Relaxed structures: I-42d CuBSe2(101) on Fm-3m CeO2(110)

2 cells of CuBSe2(101) on 3 of CeO2(110), with [010] along [001]; the film is strained by +4.7% and +2.8% in the plane and −2.5% along its normal. The learned potential PET-MAD placed the film on the substrate, for up to three pairs of terminations. DFT then relaxed up to 6 Å on each side of the interface, with the rest of the substrate held and the rest of the film rigid, and the same atoms of each slab alone.

The interface (16 B, 30 Ce, 16 Cu, 60 O and 32 Se atoms), relaxed in r2SCAN+rVV10:
154
Lattice="0 5.4222 0 -11.5022 0 0 0 0 50.4" pbc="T T F"
O -7.668 1.415 7.118
O -3.834 1.415 7.118
O 0 1.415 7.118
O -7.677 3.987 7.122
O -3.842 3.987 7.122
O -0.008 3.987 7.122
Ce -9.584 2.706 7.246
Ce -5.75 2.706 7.246
Ce -1.916 2.706 7.246
Ce -7.668 5.419 8.881
Ce -3.833 5.419 8.881
Ce 0.001 5.419 8.881
O -9.583 1.36 8.993
O -5.748 1.36 8.993
O -1.915 1.36 8.993
O -9.585 4.057 8.993
O -5.751 4.057 8.993
O -1.917 4.057 8.993
O -7.668 1.354 10.909
O -3.833 1.354 10.909
O 0.001 1.354 10.909
O -7.669 4.06 10.908
O -3.835 4.06 10.908
O -0.001 4.06 10.908
Ce -9.585 2.711 10.953
Ce -5.751 2.711 10.953
Ce -1.917 2.711 10.953
Ce -7.668 0 12.817
Ce -3.834 0 12.817
Ce 0 0 12.817
O -9.585 1.355 12.817
O -5.751 1.355 12.817
O -1.917 1.355 12.817
O -9.585 4.067 12.817
O -5.751 4.067 12.817
O -1.917 4.067 12.817
O -7.668 1.355 14.734
O -3.834 1.355 14.734
O 0 1.355 14.734
Ce -9.585 2.711 14.734
Ce -5.751 2.711 14.734
Ce -1.917 2.711 14.734
O -7.668 4.067 14.734
O -3.834 4.067 14.734
O 0 4.067 14.734
Ce -7.668 0 16.651
Ce -3.834 0 16.651
Ce 0 0 16.651
O -9.585 1.355 16.651
O -5.751 1.355 16.651
O -1.917 1.355 16.651
O -9.585 4.067 16.651
O -5.751 4.067 16.651
O -1.917 4.067 16.651
O -7.668 1.355 18.568
O -3.834 1.355 18.568
O 0 1.355 18.568
Ce -9.585 2.711 18.568
Ce -5.751 2.711 18.568
Ce -1.917 2.711 18.568
O -7.668 4.067 18.568
O -3.834 4.067 18.568
O 0 4.067 18.568
Ce -7.665 0 20.461
Ce -3.837 0.008 20.473
Ce -0.002 0.001 20.464
O -9.593 1.351 20.504
O -5.724 1.354 20.46
O -1.938 1.362 20.471
O -9.596 4.068 20.455
O -5.75 4.071 20.508
O -1.91 4.069 20.495
O -7.581 1.367 22.359
O -3.831 1.351 22.43
O -0.097 1.359 22.398
Ce -9.587 2.697 22.444
Ce -1.921 2.721 22.436
O -11.474 4.085 22.412
O -7.739 4.091 22.393
O -3.799 4.082 22.439
Ce -5.743 2.716 22.465
O -9.559 1.146 23.988
Ce -7.63 0.014 24.169
O -5.812 4.159 24.173
Ce -0.001 5.413 24.204
Ce -3.91 0.013 24.255
O -5.757 1.309 24.348
O -1.948 1.327 24.413
O -1.842 4.111 24.355
O -9.598 3.974 24.473
Cu -2.545 2.689 25.58
Cu -9.433 4.052 26.382
Se -10.039 0.9 26.811
Se -4.302 3.55 26.773
Cu -5.939 2.117 27.704
Cu -0.135 4.825 27.777
Se -2.264 0.498 28.043
Se -8.058 3.154 28.091
B -3.751 4.471 28.484
B -9.615 1.739 28.583
Se -5.645 0.167 28.951
Se -11.413 2.874 29.019
B -1.674 1.818 29.576
B -7.403 4.566 29.57
Se -3.247 3.173 30.027
Se -9.01 0.441 30.062
Cu -5.175 1.835 30.606
Cu -10.947 4.552 30.643
Se -1.133 0.719 31.274
Se -6.874 3.433 31.256
Cu -8.606 1.895 31.884
Cu -2.855 4.606 31.884
Se -4.765 0.481 32.588
Se -10.517 3.192 32.588
B -0.643 1.839 32.973
B -6.394 4.551 32.973
Se -8.166 0.199 33.527
Se -2.415 2.91 33.527
B -4.187 1.841 34.086
B -9.938 4.552 34.086
Se -0.063 0.483 34.471
Se -5.814 3.194 34.471
Cu -7.717 1.891 35.174
Cu -1.966 4.602 35.174
Se -3.736 0.72 35.783
Se -9.486 3.431 35.783
Cu -11.254 1.895 36.394
Cu -5.503 4.606 36.394
Se -7.413 0.481 37.098
Se -1.662 3.192 37.098
B -3.291 1.839 37.483
B -9.042 4.551 37.483
Se -10.814 0.199 38.037
Se -5.062 2.91 38.037
B -6.827 1.833 38.582
B -1.075 4.544 38.582
Se -2.671 0.483 38.984
Se -8.422 3.195 38.984
Cu -10.281 1.872 39.728
Cu -4.53 4.583 39.728
Se -6.338 0.707 40.254
Se -0.587 3.418 40.254
Cu -2.244 1.822 40.939
Cu -7.996 4.533 40.939
Se -9.907 0.4 41.587
Se -4.156 3.111 41.587
B -5.979 1.772 41.977
B -0.228 4.484 41.977
B -9.505 2.135 42.422
B -3.754 4.846 42.422
Se -1.875 0.17 42.679
Se -7.626 2.881 42.679
Se -5.213 0.457 43.338
Se -10.964 3.168 43.338

The strained slab of I-42d CuBSe2(101) alone (16 B, 16 Cu and 32 Se atoms), relaxed in r2SCAN+rVV10:
64
Lattice="0 5.4222 0 -11.5022 0 0 0 0 30.24" pbc="T T F"
Se -10.173 1.084 6.754
Se -4.422 3.795 6.754
Cu -3.296 1.908 7.023
Cu -9.047 4.619 7.023
Cu -5.768 2.148 7.849
Cu -0.017 4.859 7.849
Se -2.214 0.404 8.273
Se -7.965 3.115 8.273
B -9.636 1.767 8.603
B -3.885 4.478 8.602
Se -5.648 0.208 9.155
Se -11.399 2.919 9.155
B -1.655 1.861 9.736
B -7.406 4.572 9.736
Se -9.023 0.477 10.148
Se -3.272 3.188 10.148
Cu -5.18 1.875 10.795
Cu -10.931 4.586 10.795
Se -1.137 0.743 11.426
Se -6.888 3.454 11.426
Cu -8.62 1.911 12.033
Cu -2.869 4.622 12.033
Se -4.779 0.497 12.737
Se -10.53 3.208 12.737
B -0.656 1.855 13.122
B -6.407 4.567 13.122
Se -8.179 0.215 13.675
Se -2.428 2.926 13.675
B -4.201 1.857 14.234
B -9.952 4.568 14.234
Se -0.076 0.499 14.619
Se -5.827 3.21 14.619
Cu -7.73 1.907 15.323
Cu -1.979 4.618 15.323
Se -3.749 0.736 15.932
Se -9.5 3.447 15.932
Cu -11.268 1.911 16.543
Cu -5.516 4.622 16.543
Se -7.427 0.497 17.247
Se -1.676 3.208 17.247
B -3.304 1.855 17.632
B -9.055 4.567 17.632
Se -10.827 0.215 18.185
Se -5.076 2.926 18.185
B -6.84 1.849 18.731
B -1.089 4.56 18.731
Se -2.684 0.499 19.132
Se -8.435 3.211 19.132
Cu -10.295 1.888 19.876
Cu -4.544 4.599 19.876
Se -6.352 0.723 20.403
Se -0.601 3.434 20.403
Cu -2.258 1.838 21.087
Cu -8.009 4.549 21.087
Se -9.921 0.416 21.735
Se -4.17 3.127 21.735
B -5.993 1.788 22.125
B -0.242 4.5 22.125
B -9.518 2.151 22.571
B -3.767 4.862 22.571
Se -1.888 0.186 22.827
Se -7.639 2.897 22.827
Se -5.226 0.473 23.486
Se -10.977 3.184 23.486

The interface (16 B, 30 Ce, 16 Cu, 60 O and 32 Se atoms), relaxed in r2SCAN+rVV10:
154
Lattice="0 5.4222 0 -11.5022 0 0 0 0 50.4" pbc="T T F"
O -7.668 1.415 6.996
O -3.834 1.415 6.996
O 0 1.415 6.996
O -7.677 3.987 7.001
O -3.842 3.987 7.001
O -0.008 3.987 7.001
Ce -9.584 2.706 7.125
Ce -5.75 2.706 7.125
Ce -1.916 2.706 7.125
Ce -7.668 5.419 8.76
Ce -3.833 5.419 8.76
Ce 0.001 5.419 8.76
O -9.583 1.36 8.871
O -5.748 1.36 8.871
O -1.915 1.36 8.871
O -9.585 4.057 8.872
O -5.751 4.057 8.872
O -1.917 4.057 8.872
O -7.668 1.354 10.788
O -3.833 1.354 10.788
O 0.001 1.354 10.788
Ce -9.585 2.711 10.832
Ce -5.751 2.711 10.832
Ce -1.917 2.711 10.832
O -7.669 4.06 10.787
O -3.835 4.06 10.787
O -0.001 4.06 10.787
Ce -7.668 0 12.696
Ce -3.834 0 12.696
Ce 0 0 12.696
O -9.585 1.355 12.696
O -5.751 1.355 12.696
O -1.917 1.355 12.696
O -9.585 4.067 12.696
O -5.751 4.067 12.696
O -1.917 4.067 12.696
O -7.668 1.355 14.613
O -3.834 1.355 14.613
O 0 1.355 14.613
Ce -9.585 2.711 14.613
Ce -5.751 2.711 14.613
Ce -1.917 2.711 14.613
O -7.668 4.067 14.613
O -3.834 4.067 14.613
O 0 4.067 14.613
Ce -7.668 0 16.53
Ce -3.834 0 16.53
Ce 0 0 16.53
O -9.585 1.355 16.53
O -5.751 1.355 16.53
O -1.917 1.355 16.53
O -9.585 4.067 16.53
O -5.751 4.067 16.53
O -1.917 4.067 16.53
O -7.668 1.355 18.447
O -3.834 1.355 18.447
O 0 1.355 18.447
Ce -9.585 2.711 18.447
Ce -5.751 2.711 18.447
Ce -1.917 2.711 18.447
O -7.668 4.067 18.447
O -3.834 4.067 18.447
O 0 4.067 18.447
Ce -11.498 0.002 20.322
Ce -7.669 0.002 20.327
Ce -3.839 0 20.326
O -9.578 1.355 20.348
O -1.919 4.072 20.35
O -5.761 1.353 20.357
O -1.913 1.354 20.365
O -9.581 4.067 20.369
O -5.756 4.067 20.361
O -11.457 1.347 22.269
O -7.681 1.347 22.284
O -3.857 1.356 22.266
Ce -1.922 2.715 22.346
O -7.665 4.075 22.298
O -3.838 4.079 22.269
O -0.007 4.072 22.27
Ce -9.582 2.712 22.366
Ce -5.754 2.711 22.366
Ce -3.83 0.006 24.027
Ce -11.481 5.417 24.016
Ce -7.662 5.42 24.047
O -1.903 1.309 24.056
O -9.617 4.128 24.143
O -9.563 1.287 24.222
O -5.773 1.292 24.156
O -5.734 4.133 24.172
O -1.945 4.145 24.171
Se -7.397 3.05 26.66
Se -1.631 0.28 26.867
Se -10.763 2.767 27.343
Se -4.919 5.402 27.419
B -8.867 2.055 27.632
B -3.022 4.691 27.888
B -6.604 4.321 28.041
B -0.86 1.666 28.144
Se -8.435 0.284 28.401
Se -2.679 2.855 28.452
Cu -4.645 1.67 29.119
Cu -10.322 4.399 29.077
Se -0.475 0.59 29.834
Se -6.277 3.295 29.786
Cu -2.373 4.447 30.171
Cu -8.094 1.736 30.253
Se -4.189 0.365 31.073
Se -9.928 3.088 31.065
B -0.017 1.731 31.476
B -5.792 4.428 31.457
Se -7.549 0.104 32.009
Se -1.798 2.815 32.009
B -3.57 1.746 32.568
B -9.321 4.457 32.568
Se -10.948 0.388 32.953
Se -5.197 3.099 32.953
Cu -7.099 1.796 33.656
Cu -1.348 4.507 33.656
Se -3.118 0.625 34.265
Se -8.869 3.336 34.265
Cu -10.637 1.8 34.877
Cu -4.886 4.511 34.877
Se -6.796 0.386 35.58
Se -1.045 3.097 35.58
B -2.673 1.744 35.965
B -8.424 4.455 35.965
Se -10.196 0.104 36.519
Se -4.445 2.815 36.519
B -6.218 1.746 37.078
B -0.467 4.457 37.078
Se -2.094 0.388 37.463
Se -7.845 3.099 37.463
Cu -9.747 1.796 38.166
Cu -3.996 4.507 38.166
Se -5.726 0.633 38.768
Se -11.477 3.345 38.768
Cu -1.692 1.779 39.387
Cu -7.443 4.49 39.387
Se -9.347 0.369 40.055
Se -3.596 3.08 40.055
B -5.215 1.746 40.462
B -10.966 4.457 40.462
Se -1.225 0.106 41.017
Se -6.976 2.817 41.017
B -8.728 1.671 41.599
B -2.977 4.382 41.599
Se -4.672 0.3 41.929
Se -10.423 3.011 41.929
Cu -1.111 2.043 42.345
Cu -6.862 4.754 42.345
Cu -3.577 1.81 43.157
Cu -9.328 4.521 43.157
Se -8.191 0.974 43.446
Se -2.44 3.686 43.446

The strained slab of I-42d CuBSe2(101) alone (16 B, 16 Cu and 32 Se atoms), relaxed in r2SCAN+rVV10:
64
Lattice="0 5.4222 0 -11.5022 0 0 0 0 30.24" pbc="T T F"
Se -1.642 0.333 6.786
Se -7.392 3.044 6.786
Se -4.958 0.031 7.429
Se -10.709 2.741 7.429
B -8.811 2.029 7.79
B -3.061 4.74 7.79
B -0.85 1.648 8.125
B -6.6 4.359 8.125
Se -8.431 0.229 8.476
Se -2.68 2.94 8.476
Cu -4.599 1.686 9.15
Cu -10.35 4.397 9.15
Se -0.504 0.588 9.844
Se -6.255 3.3 9.844
Cu -8.106 1.746 10.252
Cu -2.355 4.457 10.252
Se -4.189 0.369 11.115
Se -9.94 3.08 11.115
B -0.037 1.721 11.508
B -5.788 4.432 11.508
Se -7.553 0.1 12.054
Se -1.802 2.811 12.054
B -3.574 1.741 12.612
B -9.325 4.452 12.612
Se -10.952 0.384 12.997
Se -5.201 3.095 12.997
Cu -7.104 1.791 13.701
Cu -1.353 4.502 13.701
Se -3.122 0.62 14.31
Se -8.873 3.331 14.31
Cu -10.641 1.795 14.921
Cu -4.89 4.506 14.921
Se -6.8 0.381 15.625
Se -1.049 3.092 15.625
B -2.677 1.74 16.01
B -8.428 4.451 16.01
Se -10.2 0.1 16.564
Se -4.449 2.811 16.564
B -6.222 1.741 17.122
B -0.471 4.452 17.122
Se -2.098 0.384 17.507
Se -7.849 3.095 17.507
Cu -9.751 1.791 18.211
Cu -4 4.502 18.211
Se -5.73 0.629 18.813
Se -11.482 3.34 18.813
Cu -1.696 1.775 19.432
Cu -7.447 4.486 19.432
Se -9.351 0.364 20.099
Se -3.6 3.075 20.099
B -5.219 1.741 20.507
B -10.97 4.452 20.507
Se -1.23 0.101 21.062
Se -6.981 2.812 21.062
B -8.732 1.666 21.644
B -2.981 4.378 21.644
Se -4.676 0.296 21.973
Se -10.427 3.007 21.973
Cu -1.115 2.038 22.39
Cu -6.866 4.749 22.39
Cu -3.581 1.806 23.202
Cu -9.332 4.517 23.202
Se -8.196 0.97 23.491
Se -2.445 3.681 23.491
